Relaxed point defects in Zr4SnGe3Ni4 (P-43m)

Each is one defect in a periodic cell, named by the atoms that it adds and removes. Nearby atoms may have rearranged, and its site needn't be the most stable one. Unless it was free, the lattice is the bulk crystal's, which may come from another functional.

Ni in place of one Zr atom (Ge12Ni17Sn4Zr15, charge -3, atomic moments summing to 0.9 μB), loosely relaxed in r2SCAN+rVV10:
48
Lattice="5.9076 -5.9076 -5.9076 5.9076 5.9076 -5.9076 5.9076 -5.9076 5.9076" pbc="T T T"
Sn 8.864 -2.94 -8.852
Zr 8.893 0.036 -8.878
Ge 11.81 -0.02 -8.817
Ni 10.371 -4.436 -7.35
Ni 7.377 -1.427 -7.353
Ni 10.361 1.432 -7.336
Zr 5.888 -5.88 -5.88
Ge 8.859 -5.906 -5.906
Zr 11.812 -5.9 -5.907
Zr 8.876 -2.95 -5.882
Ge 11.823 -2.939 -5.898
Zr 5.91 0.024 -5.885
Ge 8.867 0.016 -5.917
Ge 5.912 2.967 -5.898
Ni 7.431 -4.498 -4.501
Ni 7.365 1.474 -4.457
Ni 4.461 4.431 -4.457
Ni 10.373 -7.345 -4.436
Ni 13.255 -4.439 -4.434
Ni 10.362 -1.445 -4.439
Ni 5.316 -3.746 -3.738
Zr 11.823 -8.854 -2.957
Zr 8.874 -5.881 -2.954
Sn 8.863 -8.849 -2.939
Ge 11.823 -5.896 -2.94
Sn 3.013 -2.924 -2.925
Sn 8.693 -2.936 -2.941
Zr 11.797 -2.941 -2.941
Ge 5.915 -0.078 -2.943
Zr 2.985 0.01 -2.948
Zr 8.844 0 -2.947
Zr 5.912 2.947 -2.95
Ni 7.374 -7.358 -1.427
Ni 10.359 -4.439 -1.449
Ni 1.457 -1.436 -1.434
Ni 7.383 -1.386 -1.392
Ge 5.915 -2.942 -0.068
Zr 8.893 -8.883 0.037
Ge 11.805 -8.815 -0.018
Zr 5.911 -5.886 0.02
Ge 8.868 -5.914 0.016
Zr 2.985 -2.945 0.008
Zr 8.845 -2.949 -0.004
Ge 8.852 -0.003 -0.006
Ni 10.364 -7.335 1.435
Ni 7.365 -4.456 1.471
Ge 5.913 -5.903 2.968
Ni 4.462 -4.46 4.436

Ni in place of one Sn atom (Ge12Ni17Sn3Zr16, charge +2, atomic moments summing to 2.9 μB), loosely relaxed in r2SCAN+rVV10:
48
Lattice="5.9076 -5.9076 -5.9076 5.9076 5.9076 -5.9076 5.9076 -5.9076 5.9076" pbc="T T T"
Ge 11.807 -0.014 -8.841
Ni 10.36 -4.451 -7.354
Ni 7.371 -1.454 -7.351
Zr 5.926 -5.88 -5.897
Ge 14.791 -5.903 -5.911
Ge 11.832 -2.964 -5.927
Ge 8.852 0.01 -5.925
Zr 11.816 -0.004 -5.914
Zr 8.859 2.953 -5.911
Zr 8.878 -2.953 -5.828
Ni 10.363 -7.356 -4.457
Ni 13.259 -4.453 -4.46
Ni 4.467 -1.451 -4.459
Ni 10.363 -1.449 -4.461
Ni 7.359 1.441 -4.467
Ni 7.369 -4.458 -4.443
Zr 8.865 -5.877 -2.956
Ge 11.827 -5.922 -2.98
Zr 14.769 -5.912 -2.965
Zr 11.727 -2.961 -2.978
Ni 8.88 -2.933 -2.952
Zr 8.854 -0.075 -2.971
Ge 5.897 0.011 -2.977
Sn 8.865 2.942 -2.959
Zr 5.915 2.952 -2.965
Zr 5.968 -2.953 -2.948
Ni 7.367 -7.354 -1.463
Ni 4.465 -4.453 -1.462
Ni 10.356 -4.467 -1.473
Ni 7.356 -1.452 -1.471
Ni 13.252 -1.449 -1.461
Ni 10.371 1.439 -1.457
Zr 8.846 -2.96 -0.108
Zr 8.863 -8.864 -0.014
Ge 11.818 -8.84 -0.008
Ge 8.847 -5.922 -0.001
Zr 11.809 -5.894 -0.017
Ge 5.898 -2.964 0.005
Ge 11.82 -2.934 -0.008
Ge 2.985 -0.011 -0.012
Zr 5.912 -0.009 -0.012
Ni 7.371 -4.45 1.43
Ni 10.36 -1.453 1.426
Sn 8.859 -8.859 2.95
Zr 8.86 -5.91 2.947
Zr 5.906 -2.955 2.947
Sn 8.867 -2.952 2.947
Ge 5.92 -5.899 2.963

Ni in place of one Sn atom (Ge12Ni17Sn3Zr16, charge +4, atomic moments summing to 1.5 μB), relaxed in r2SCAN+rVV10:
48
Lattice="5.9076 -5.9076 -5.9076 5.9076 5.9076 -5.9076 5.9076 -5.9076 5.9076" pbc="T T T"
Ge 11.811 -0.002 -8.821
Ni 10.366 1.44 -7.36
Zr 5.948 -5.86 -5.877
Ge 14.823 -5.899 -5.908
Zr 8.865 -2.956 -5.898
Ge 11.827 -3.003 -5.919
Ge 8.82 0.005 -5.922
Zr 11.779 -0.048 -5.88
Ge 5.92 2.996 -5.907
Ni 13.261 -4.465 -4.467
Ni 7.357 1.45 -4.468
Ni 7.4 -4.415 -4.422
Ni 10.324 -1.486 -4.429
Zr 8.857 -5.895 -2.962
Ge 11.823 -5.909 -3.006
Zr 14.766 -5.913 -2.964
Zr 5.918 -2.954 -2.961
Ni 8.864 -2.954 -2.96
Zr 11.787 -2.952 -2.96
Sn 14.768 -2.957 -2.962
Ge 5.903 0.005 -3.006
Zr 8.855 -0.016 -2.966
Zr 5.918 2.955 -2.961
Ni 7.356 -7.358 -1.454
Ni 13.264 -7.353 -1.454
Ni 10.329 -4.428 -1.491
Ni 7.401 -1.497 -1.505
Ni 4.466 1.44 -1.457
Zr 8.861 -8.859 -0.014
Ge 11.815 -8.82 -0.013
Ge 8.821 -5.909 -0.002
Zr 11.781 -5.866 -0.042
Zr 2.956 -2.951 0.002
Ge 5.907 -3.003 0
Zr 8.866 -2.95 -0.028
Zr 5.949 -0.052 -0.047
Ge 3.008 -0.003 -0.013
Ni 10.367 -7.351 1.436
Ni 7.358 -4.465 1.439
Ni 4.465 -1.448 1.44
Ni 10.373 -1.446 1.44
Zr 8.858 -5.911 2.944
Sn 2.96 -2.951 2.946
Zr 5.902 -2.951 2.945
Sn 8.868 -2.957 2.946
Ge 5.916 -5.899 2.994
Ni 7.355 -7.355 4.453
Ni 4.462 -4.458 4.452

Ni in place of one Sn atom (Ge12Ni17Sn3Zr16, charge -2, atomic moments summing to 1.6 μB), loosely relaxed in r2SCAN+rVV10:
48
Lattice="5.9076 -5.9076 -5.9076 5.9076 5.9076 -5.9076 5.9076 -5.9076 5.9076" pbc="T T T"
Ge 11.806 -0.014 -8.877
Ni 13.263 -1.453 -7.366
Ni 10.346 -4.455 -7.342
Ni 7.36 -1.468 -7.345
Zr 11.793 -5.9 -5.896
Ge 11.807 -2.953 -5.915
Zr 14.763 -2.962 -5.909
Zr 5.915 -0.027 -5.896
Ge 8.865 0 -5.917
Zr 8.855 2.943 -5.916
Zr 8.841 -2.95 -5.771
Ni 10.35 -7.359 -4.454
Ni 7.338 -4.508 -4.479
Ni 13.247 -4.457 -4.451
Ni 10.371 -1.424 -4.472
Ni 7.356 1.436 -4.455
Ni 4.473 -1.471 -4.449
Zr 14.763 -5.915 -2.956
Zr 8.85 -5.825 -2.951
Zr 6.058 -2.957 -2.964
Zr 11.682 -2.966 -2.96
Sn 14.771 -2.962 -2.958
Zr 8.842 -0.105 -2.97
Ge 11.804 -0.004 -2.968
Zr 5.897 2.944 -2.957
Sn 8.85 2.946 -2.958
Ge 11.806 -5.924 -2.947
Ni 8.887 -2.969 -2.944
Ge 5.896 -0.003 -2.945
Ni 4.475 -4.454 -1.467
Ni 13.244 -1.47 -1.463
Ni 10.347 1.432 -1.464
Ni 10.366 -4.499 -1.444
Ni 7.34 -1.42 -1.435
Zr 8.844 -2.972 -0.13
Ge 11.8 -8.886 -0.01
Zr 5.915 -5.899 -0.018
Ge 8.865 -5.926 0.001
Ge 5.894 -2.951 -0.001
Ge 11.806 -2.974 -0.001
Ge 2.936 -0.013 -0.005
Ge 8.844 -0.006 -0.004
Zr 11.792 -0.024 -0.019
Ni 7.359 -4.459 1.434
Ni 10.348 -1.47 1.432
Zr 8.856 -5.917 2.95
Zr 5.902 -2.963 2.951
Sn 8.85 -2.962 2.954

Ni in place of one Sn atom (Ge12Ni17Sn3Zr16, charge +1, atomic moments summing to 2.2 μB), loosely relaxed in r2SCAN+rVV10:
48
Lattice="5.9076 -5.9076 -5.9076 5.9076 5.9076 -5.9076 5.9076 -5.9076 5.9076" pbc="T T T"
Ge 11.813 -0.016 -8.845
Ni 10.361 -4.454 -7.353
Ni 7.364 -1.452 -7.355
Zr 5.926 -5.878 -5.897
Ge 11.826 -2.966 -5.928
Zr 14.766 -2.957 -5.92
Ge 8.852 -0.003 -5.927
Zr 8.878 -2.943 -5.836
Ni 13.258 -4.454 -4.46
Ni 10.365 -1.445 -4.459
Ni 7.36 1.44 -4.466
Ni 7.375 -4.453 -4.44
Zr 8.867 -5.882 -2.955
Ge 11.818 -5.928 -2.983
Zr 14.768 -5.909 -2.961
Zr 11.737 -2.953 -2.978
Zr 8.859 -0.071 -2.968
Ge 5.896 -0.002 -2.978
Zr 5.913 2.949 -2.959
Sn 8.863 2.946 -2.96
Zr 5.965 -2.942 -2.947
Ni 8.881 -2.92 -2.948
Ni 7.365 -7.357 -1.464
Ni 4.467 -4.456 -1.462
Ni 10.354 -4.462 -1.476
Ni 7.357 -1.446 -1.468
Ni 13.257 -1.448 -1.457
Ni 10.37 1.438 -1.457
Zr 8.847 -2.953 -0.098
Ge 11.816 -8.841 -0.009
Zr 5.909 -5.908 -0.005
Ge 8.844 -5.927 -0.01
Zr 11.807 -5.889 -0.016
Zr 2.957 -2.958 -0.005
Ge 5.898 -2.967 0
Ge 11.819 -2.932 -0.008
Ge 2.981 -0.014 -0.008
Zr 5.912 -0.004 -0.009
Ge 8.881 -0.007 -0.003
Ni 10.371 -7.358 1.443
Ni 7.37 -4.451 1.429
Ni 4.455 -1.452 1.449
Ni 10.365 -1.451 1.431
Sn 8.859 -8.86 2.949
Zr 8.863 -5.906 2.946
Zr 5.908 -2.958 2.944
Sn 8.865 -2.952 2.947
Ge 5.918 -5.913 2.96

Ni in place of one Ge atom (Ge11Ni17Sn4Zr16, charge -2, atomic moments summing to 1.7 μB), loosely relaxed in r2SCAN+rVV10:
48
Lattice="5.9076 -5.9076 -5.9076 5.9076 5.9076 -5.9076 5.9076 -5.9076 5.9076" pbc="T T T"
Ge 11.791 0.007 -8.857
Ni 10.414 -4.42 -7.391
Ni 7.362 -1.473 -7.345
Ni 10.351 1.447 -7.349
Ni 8.889 -5.951 -5.854
Zr 8.837 -3.054 -5.914
Ge 5.887 -2.96 -5.883
Ge 11.805 -2.961 -5.924
Zr 14.759 -2.958 -5.909
Ge 8.848 -0.015 -5.907
Zr 11.805 -0.01 -5.905
Ni 13.258 -4.474 -4.462
Ni 10.345 -1.475 -4.471
Ni 7.357 1.448 -4.466
Ni 7.296 -4.429 -4.418
Ni 4.439 -1.45 -4.438
Zr 8.848 -5.909 -2.998
Zr 14.76 -5.914 -2.953
Sn 8.837 -2.962 -2.959
Zr 11.78 -2.996 -2.979
Sn 14.743 -2.96 -2.956
Ge 5.901 0.009 -2.966
Zr 8.852 -0.012 -2.958
Ge 11.788 -0.036 -2.968
Sn 8.867 2.943 -2.954
Sn 2.964 2.952 -2.963
Zr 5.926 2.971 -2.978
Ge 11.814 -5.94 -2.946
Zr 5.876 -2.938 -2.922
Zr 2.93 -0.002 -2.838
Ni 7.358 -7.358 -1.452
Ni 10.349 -4.477 -1.453
Ni 13.193 -1.511 -1.486
Ni 7.352 -1.455 -1.444
Ni 10.36 1.438 -1.448
Ge 8.846 -5.918 0.022
Zr 11.807 -5.919 0.001
Ge 5.903 -2.968 0.026
Zr 8.851 -2.968 -0.004
Ge 11.799 -2.963 -0.016
Zr 2.946 -2.909 -0.009
Zr 0.052 0.007 -0.02
Zr 5.861 -0.011 -0.009
Ge 8.861 -0.009 -0.002
Ni 10.365 -1.452 1.441
Ni 7.359 -4.478 1.47
Ni 4.48 -1.484 1.469
Zr 5.922 -2.987 2.98

Ni in place of one Ge atom (Ge11Ni17Sn4Zr16, charge -1, atomic moments summing to 0.9 μB), relaxed in r2SCAN+rVV10:
48
Lattice="5.9076 -5.9076 -5.9076 5.9076 5.9076 -5.9076 5.9076 -5.9076 5.9076" pbc="T T T"
Ge 11.795 -0.001 -8.854
Ni 10.406 -4.428 -7.374
Ni 10.351 1.44 -7.35
Zr 8.843 -3.024 -5.91
Ge 11.806 -2.959 -5.912
Zr 14.761 -2.959 -5.909
Ge 8.845 -0.025 -5.907
Zr 11.804 -0.011 -5.903
Zr 8.841 2.949 -5.914
Ni 13.262 -4.472 -4.461
Ni 10.35 -1.468 -4.464
Ni 7.351 1.439 -4.462
Ni 7.309 -4.427 -4.425
Zr 8.838 -5.912 -3.001
Zr 14.76 -5.918 -2.952
Sn 8.844 -2.957 -2.953
Zr 11.792 -2.98 -2.968
Sn 14.751 -2.965 -2.957
Ge 5.9 -0.002 -2.962
Zr 8.856 -0.007 -2.954
Ge 11.8 -0.022 -2.956
Sn 8.854 2.944 -2.954
Zr 5.912 2.961 -2.968
Ge 11.805 -5.921 -2.95
Zr 5.883 -2.945 -2.933
Zr 2.94 -0.006 -2.859
Ni 7.357 -7.357 -1.456
Ni 10.346 -4.476 -1.457
Ni 13.215 -1.514 -1.468
Ni 13.257 -7.374 -1.445
Ni 7.356 -1.454 -1.443
Ni 10.364 1.442 -1.447
Ge 11.797 -8.867 0.014
Ge 8.844 -5.917 0.016
Zr 11.801 -5.919 0.001
Ge 5.898 -2.969 0.003
Zr 8.852 -2.97 0.003
Ge 11.796 -2.967 -0.005
Zr 0.047 -0.004 0
Ni 2.969 -0.017 0.014
Zr 5.89 -0.005 -0.008
Ge 8.869 -0.009 -0.001
Ni 10.362 -1.455 1.445
Ni 10.345 -7.357 1.468
Ni 7.353 -4.474 1.469
Ni 4.475 -1.489 1.453
Zr 5.907 -2.969 2.965
Sn 8.86 -2.958 2.951

One interstitial Ni atom (Ge27Ni37Sn9Zr36, charge +2, atomic moments summing to 1.9 μB), relaxed in r2SCAN+rVV10:
109
Lattice="0 -5.9076 -11.8151 -11.8151 0 5.9076 -5.9076 11.8151 0" pbc="T T T"
Ge -2.957 0.001 -11.812
Ni -4.454 1.45 -10.362
Ni -7.347 4.458 -10.365
Sn -2.957 -2.957 -8.861
Zr -5.912 -2.947 -8.865
Ge -5.908 -0.002 -8.862
Zr -2.956 -0.003 -8.86
Sn -8.847 2.943 -8.875
Zr -5.909 2.941 -8.858
Zr -8.855 5.906 -8.873
Ge -5.922 5.902 -8.855
Ni -10.389 -1.43 -7.38
Ni -4.455 -1.448 -7.359
Ni -7.358 1.439 -7.356
Ni -10.33 4.422 -7.393
Ni -7.36 7.357 -7.355
Ni -7.359 -4.456 -7.298
Ni -4.478 4.435 -7.335
Zr -11.729 5.822 -5.995
Ge -11.837 -2.947 -5.912
Zr -8.939 -2.879 -5.945
Ge -5.886 -2.934 -5.929
Zr -2.951 -2.948 -5.905
Zr -11.829 0.002 -5.905
Ge -8.869 0.019 -5.915
Zr -5.907 0.006 -5.906
Ge -2.953 0 -5.906
Zr -14.777 2.949 -5.903
Ge -11.811 2.937 -5.912
Zr -8.852 2.946 -5.91
Zr -2.959 2.944 -5.901
Ge -5.912 2.95 -5.898
Ge -14.787 5.888 -5.929
Ge -8.84 5.906 -5.912
Zr -5.91 5.912 -5.895
Ni -10.339 -4.456 -4.454
Ni -13.268 -1.454 -4.454
Ni -7.363 -1.476 -4.455
Ni -1.452 -1.452 -4.456
Ni -4.461 1.447 -4.451
Ni -10.37 1.452 -4.458
Ni -13.266 4.516 -4.456
Ni -7.364 4.463 -4.455
Ni -13.234 7.329 -4.491
Ni -10.424 7.36 -4.458
Ge -11.818 0.002 -2.953
Zr -2.947 0.008 -2.951
Sn -14.765 2.951 -2.954
Sn -8.862 2.959 -2.959
Zr -5.912 2.963 -2.95
Sn -2.958 2.961 -2.95
Ge -5.905 5.912 -2.951
Sn -8.856 8.864 -2.957
Zr -5.905 8.862 -2.952
Zr -11.825 -2.949 -2.945
Sn -8.884 -2.929 -2.931
Zr -5.87 -2.878 -2.881
Zr -8.872 0.01 -2.948
Ge -5.903 0.024 -2.949
Zr -11.819 2.949 -2.949
Zr -14.844 5.87 -2.877
Ge -11.793 5.889 -2.937
Zr -8.859 5.913 -2.95
Ni -13.268 1.451 -1.452
Ni -7.363 1.452 -1.454
Ni -13.267 7.361 -1.477
Ni -7.359 7.36 -1.454
Ni -10.374 -1.442 -1.441
Ni -4.436 -1.428 -1.431
Ni -1.449 1.457 -1.449
Ni -10.363 4.454 -1.448
Ni -4.462 4.461 -1.447
Ge -11.814 -2.951 0.003
Zr -11.82 0.005 0.004
Ge -8.861 0.006 0
Zr -5.912 0.014 0.002
Ge -2.948 0.011 0.004
Zr -0.008 0.002 -0.004
Ge -11.817 2.956 -0.002
Zr -8.865 2.955 -0.003
Ge -5.911 2.959 -0.001
Zr -2.965 2.957 0.003
Ge -14.773 5.906 0.021
Zr -11.816 5.906 0.006
Ge -8.86 5.911 -0.005
Zr -5.911 5.911 0.002
Zr -14.775 8.869 0.009
Ge -11.809 8.871 0.016
Zr -8.851 8.865 0
Ge -5.904 8.864 0
Ni -13.273 4.46 1.446
Ni -7.361 4.453 1.45
Ni -10.366 7.358 1.44
Ni -10.363 1.452 1.452
Ni -4.465 1.453 1.457
Ni -16.268 7.361 1.453
Ni -13.265 10.369 1.452
Zr -8.867 0.005 2.95
Ge -5.904 -0.001 2.933
Zr -11.823 2.957 2.945
Sn -8.861 2.953 2.949
Ge -11.824 5.915 2.947
Zr -8.865 5.909 2.942
Zr -11.813 8.85 2.947
Ge -11.812 0.004 2.953
Zr -14.773 5.912 2.963
Sn -14.764 8.865 2.957
Ni -13.269 7.364 4.464
Ni -16.275 10.363 4.454

Zr in place of one Ni atom (Ge27Ni35Sn9Zr37, charge +4), loosely relaxed in r2SCAN+rVV10:
108
Lattice="0 -5.9076 -11.8151 -11.8151 0 5.9076 -5.9076 11.8151 0" pbc="T T T"
Ni -4.446 1.445 -10.357
Ni -7.318 4.492 -10.419
Zr -5.897 -2.953 -8.851
Sn -2.924 -2.948 -8.866
Ge -5.902 -0.005 -8.86
Zr -2.951 0.006 -8.87
Ge -11.796 5.909 -8.859
Zr -8.859 -0.01 -8.843
Zr -5.908 2.947 -8.82
Sn -8.844 2.962 -8.84
Zr -8.858 5.908 -8.82
Ge -5.943 5.867 -8.76
Ni -4.449 -1.453 -7.359
Ni -7.36 1.445 -7.353
Ni -4.448 4.463 -7.357
Ni -7.347 7.368 -7.351
Ni -7.344 -4.451 -7.347
Ni -10.354 -1.449 -7.345
Ni -10.349 4.457 -7.35
Ge -11.856 -2.845 -5.955
Ge -5.922 -2.956 -5.903
Zr -2.954 -2.949 -5.926
Ge -14.766 0.015 -5.909
Zr -11.812 0.035 -5.905
Ge -8.866 -0.017 -5.9
Zr -5.923 -0.011 -5.918
Ge -2.957 0.007 -5.949
Zr -8.858 2.948 -5.891
Zr -14.725 2.959 -5.905
Ge -11.795 2.967 -5.897
Ge -5.915 2.957 -5.897
Ge -14.66 5.873 -5.945
Zr -11.775 5.915 -5.901
Ge -8.844 5.911 -5.885
Zr -5.906 5.895 -5.882
Zr -8.936 -3.023 -5.846
Zr -11.444 -5.527 -5.535
Ni -7.37 -1.464 -4.475
Ni -13.258 -1.443 -4.454
Ni -4.489 1.474 -4.483
Ni -10.363 7.358 -4.45
Ni -1.442 -1.449 -4.421
Ni -10.364 1.452 -4.449
Ni -13.252 4.471 -4.445
Ni -7.36 4.454 -4.439
Zr -3.081 0.067 -3.08
Zr -5.836 8.733 -3.083
Zr -11.756 -3.028 -3.041
Zr -5.93 -2.955 -2.952
Ge -11.815 -0.016 -2.97
Zr -8.881 -0.004 -2.957
Ge -5.953 -0.005 -2.959
Sn -14.764 2.981 -2.955
Ge -11.829 5.908 -2.951
Zr -14.834 5.966 -3.026
Sn -8.885 8.828 -2.983
Sn -8.85 -2.947 -2.945
Sn -8.864 2.946 -2.941
Zr -5.918 2.947 -2.943
Zr -11.814 2.954 -2.948
Sn -2.945 2.966 -2.948
Zr -8.865 5.884 -2.936
Ge -5.903 5.868 -2.942
Ni -10.391 -1.472 -1.468
Ni -13.27 1.45 -1.457
Ni -4.458 4.455 -1.451
Ni -13.275 7.339 -1.462
Ni -4.418 -1.451 -1.446
Ni -7.366 1.434 -1.446
Ni -1.415 1.397 -1.416
Ni -10.365 4.451 -1.44
Ni -7.35 7.393 -1.438
Zr -7.225 10.482 -1.322
Ge -11.809 -2.959 -0.063
Zr -11.821 -0.005 -0.038
Ge -8.875 -0.011 -0.006
Zr -5.937 -0.008 -0.002
Ge -11.816 2.949 -0.002
Zr -8.864 2.941 0.013
Ge -5.911 2.938 0.006
Zr -14.771 2.964 -0.007
Zr -2.96 2.996 -0.001
Ge -14.765 5.901 -0.031
Zr -11.83 5.894 -0.004
Ge -8.861 5.86 0.012
Zr -5.911 5.871 0.009
Zr -14.771 8.856 -0.006
Ge -11.854 8.852 0.003
Ge -3.031 0.094 0.088
Zr -8.986 8.73 0.075
Ge -5.81 8.765 0.092
Ni -10.355 1.449 1.447
Ni -13.27 4.454 1.449
Ni -16.239 7.331 1.426
Ni -4.457 1.455 1.46
Ni -7.358 4.444 1.461
Ni -10.391 7.326 1.482
Ni -13.263 10.358 1.45
Ge -11.726 0.096 2.869
Zr -11.813 2.994 2.947
Zr -8.818 -0.001 2.955
Sn -8.854 2.951 2.983
Zr -14.756 5.907 2.953
Ge -11.817 5.913 2.965
Sn -14.75 8.874 2.964
Zr -11.808 8.865 2.973
Ni -13.266 7.368 4.46
Ni -16.325 10.399 4.493

Ge in place of one Ni atom (Ge28Ni35Sn9Zr36, charge +4), relaxed in r2SCAN+rVV10:
108
Lattice="0 -5.9076 -11.8151 -11.8151 0 5.9076 -5.9076 11.8151 0" pbc="T T T"
Ge -2.949 -0.016 -11.812
Ni -4.45 1.429 -10.353
Ni -7.346 4.46 -10.341
Zr -5.918 -2.954 -8.853
Sn -2.971 -2.961 -8.858
Zr -8.859 -0.002 -8.858
Zr -5.9 2.904 -8.852
Zr -8.901 5.909 -8.857
Ge -5.905 -0.021 -8.85
Zr -2.951 -0.016 -8.849
Sn -8.855 2.949 -8.849
Ge -6.006 5.798 -8.754
Ni -4.457 4.469 -7.366
Ni -7.334 7.349 -7.367
Ni -7.374 -4.463 -7.336
Ni -10.369 -1.466 -7.34
Ni -4.452 -1.459 -7.347
Ni -7.355 1.443 -7.347
Ni -10.36 4.46 -7.35
Zr -8.766 -2.854 -5.962
Ge -11.922 -2.85 -6.017
Ge -14.659 5.803 -6.008
Ge -5.867 -2.95 -5.902
Zr -2.935 -2.949 -5.902
Zr -11.806 0.038 -5.898
Ge -8.853 0.036 -5.905
Zr -5.895 0.007 -5.899
Ge -2.942 0.001 -5.903
Zr -14.768 2.909 -5.892
Ge -11.808 2.97 -5.909
Zr -8.856 2.964 -5.897
Ge -5.904 2.956 -5.898
Zr -11.77 5.921 -5.895
Ge -8.837 5.907 -5.9
Zr -5.891 5.914 -5.862
Ge -10.379 -4.476 -4.468
Ni -13.247 -1.47 -4.459
Ni -1.432 -1.448 -4.453
Ni -4.446 1.451 -4.454
Ni -13.275 4.475 -4.459
Ni -7.346 4.463 -4.45
Ni -10.34 7.366 -4.451
Ni -7.351 -1.451 -4.444
Ni -10.362 1.464 -4.45
Ge -11.81 0.034 -2.955
Zr -8.859 0.042 -2.957
Zr -2.949 0.005 -2.953
Sn -14.764 2.932 -2.95
Sn -8.854 2.974 -2.951
Sn -2.951 2.965 -2.954
Zr -11.873 -2.859 -2.855
Sn -8.789 -2.891 -2.89
Ge -5.893 0.011 -2.942
Zr -11.813 2.969 -2.95
Zr -5.903 2.956 -2.948
Ge -11.77 5.917 -2.948
Zr -8.839 5.917 -2.942
Ge -5.897 5.909 -2.932
Zr -11.766 8.866 -2.95
Sn -8.834 8.873 -2.944
Zr -5.893 8.861 -2.936
Zr -14.665 5.845 -2.848
Ni -10.35 -1.452 -1.453
Ni -13.261 1.448 -1.454
Ni -7.358 1.456 -1.451
Ni -10.362 4.468 -1.451
Ni -4.443 -1.446 -1.442
Ni -1.44 1.469 -1.442
Ni -4.457 4.454 -1.443
Ni -13.257 7.372 -1.447
Ni -7.346 7.363 -1.436
Zr -6.015 11.709 -0.102
Zr -11.813 0.005 -0.008
Ge -8.85 0.007 -0.012
Zr -5.915 0.003 0.002
Ge -2.984 0.002 0.007
Zr -3.001 2.947 0.009
Zr -14.765 2.951 0.003
Ge -11.814 2.963 -0.019
Zr -8.863 2.963 -0.007
Ge -5.923 2.954 0.004
Ge -14.759 5.911 0.037
Zr -11.802 5.916 0.008
Ge -8.853 5.911 0.007
Zr -5.909 5.895 0.01
Ge -5.899 8.826 0.012
Ge -17.709 8.865 0.037
Zr -14.765 8.862 0.038
Ge -11.8 8.874 0.01
Zr -8.86 8.857 0.013
Ni -10.365 1.449 1.436
Ni -13.263 4.462 1.445
Ni -4.471 1.447 1.461
Ni -7.359 4.452 1.458
Ni -16.261 7.364 1.469
Ni -10.356 7.356 1.459
Ni -13.262 10.365 1.456
Ge -11.808 0.002 2.921
Zr -8.865 0.006 2.915
Zr -11.81 2.956 2.908
Sn -8.865 2.952 2.935
Zr -14.765 5.908 2.97
Ge -11.812 5.912 2.956
Sn -14.749 8.864 2.97
Zr -11.805 8.859 2.958
Ge -11.825 11.809 2.96
Ni -13.258 7.357 4.467
Ni -16.249 10.372 4.475

One interstitial Ni atom (Ge27Ni37Sn9Zr36, charge +4), loosely relaxed in r2SCAN+rVV10:
109
Lattice="0 -5.9076 -11.8151 -11.8151 0 5.9076 -5.9076 11.8151 0" pbc="T T T"
Ni -4.45 1.455 -10.359
Ni -7.345 4.462 -10.365
Sn -2.96 -2.959 -8.862
Zr -5.916 -2.94 -8.871
Ge -5.907 -0.002 -8.86
Zr -2.955 0.001 -8.86
Sn -8.847 2.942 -8.876
Zr -5.91 2.943 -8.858
Zr -8.855 5.91 -8.879
Ge -5.927 5.895 -8.852
Ni -10.388 -1.43 -7.379
Ni -4.456 -1.447 -7.356
Ni -7.359 1.442 -7.356
Ni -10.328 4.425 -7.396
Ni -7.36 7.361 -7.356
Ni -7.361 -4.456 -7.28
Ni -4.477 4.442 -7.335
Zr -11.716 5.827 -6.008
Ge -11.839 -2.947 -5.918
Zr -8.943 -2.872 -5.943
Ge -5.876 -2.94 -5.942
Zr -2.942 -2.939 -5.904
Zr -11.832 0.004 -5.903
Ge -8.872 0.02 -5.922
Zr -5.906 0.017 -5.907
Ge -2.955 0.001 -5.906
Zr -14.777 2.948 -5.902
Ge -11.806 2.94 -5.918
Zr -2.96 2.948 -5.898
Zr -8.848 2.951 -5.911
Ge -5.909 2.952 -5.901
Ge -14.796 5.877 -5.939
Ge -8.833 5.898 -5.919
Zr -5.907 5.921 -5.892
Ni -10.332 -4.453 -4.457
Ni -13.268 -1.453 -4.452
Ni -7.365 -1.482 -4.456
Ni -1.451 -1.45 -4.456
Ni -10.369 1.455 -4.46
Ni -7.362 4.469 -4.458
Ni -13.269 4.551 -4.456
Ni -13.231 7.334 -4.494
Ni -10.443 7.366 -4.459
Ni -4.463 1.453 -4.45
Ge -11.819 0.003 -2.953
Zr -2.948 0.013 -2.954
Zr -11.819 2.948 -2.951
Sn -14.768 2.957 -2.951
Sn -8.86 2.962 -2.961
Sn -2.958 2.963 -2.951
Zr -8.847 5.92 -2.953
Sn -8.858 8.866 -2.955
Zr -5.902 8.867 -2.951
Zr -11.828 -2.941 -2.943
Sn -8.888 -2.924 -2.926
Zr -5.871 -2.873 -2.879
Zr -8.875 0.014 -2.946
Ge -5.898 0.026 -2.95
Zr -5.912 2.972 -2.95
Zr -14.853 5.88 -2.865
Ge -11.782 5.88 -2.929
Ge -5.902 5.914 -2.949
Ni -13.269 1.457 -1.456
Ni -7.364 1.454 -1.459
Ni -10.364 4.459 -1.456
Ni -13.261 7.359 -1.484
Ni -7.357 7.364 -1.455
Ni -10.374 -1.44 -1.44
Ni -4.439 -1.428 -1.434
Ni -1.451 1.46 -1.449
Ni -4.461 4.465 -1.444
Ge -11.813 -2.95 0.006
Zr -11.823 0.011 0.004
Ge -8.863 0.007 -0.001
Zr -5.914 0.018 -0.001
Ge -2.953 0.007 0.002
Zr -0.018 0.005 -0.007
Ge -11.817 2.957 -0.002
Zr -8.866 2.958 -0.006
Ge -5.911 2.96 -0.003
Zr -2.968 2.96 0.004
Ge -14.772 5.902 0.026
Zr -11.811 5.906 0.012
Ge -8.86 5.91 -0.005
Zr -5.911 5.917 0.004
Ge -2.957 5.907 0.003
Zr -14.776 8.877 0.01
Ge -11.804 8.872 0.017
Zr -8.85 8.866 0
Ge -5.904 8.864 0
Ni -13.272 4.464 1.445
Ni -7.361 4.455 1.45
Ni -10.365 7.36 1.439
Ni -13.264 10.37 1.45
Ni -10.363 1.455 1.45
Ni -4.469 1.454 1.456
Ni -16.264 7.365 1.455
Zr -8.867 0.009 2.939
Ge -5.901 -0.008 2.928
Zr -11.825 2.96 2.943
Ge -11.824 5.914 2.95
Zr -8.862 5.912 2.94
Zr -11.812 8.851 2.945
Ge -11.815 0.003 2.954
Sn -8.865 2.954 2.951
Zr -14.77 5.917 2.967
Sn -14.761 8.866 2.958
Ni -13.267 7.369 4.468
Ni -16.27 10.37 4.458
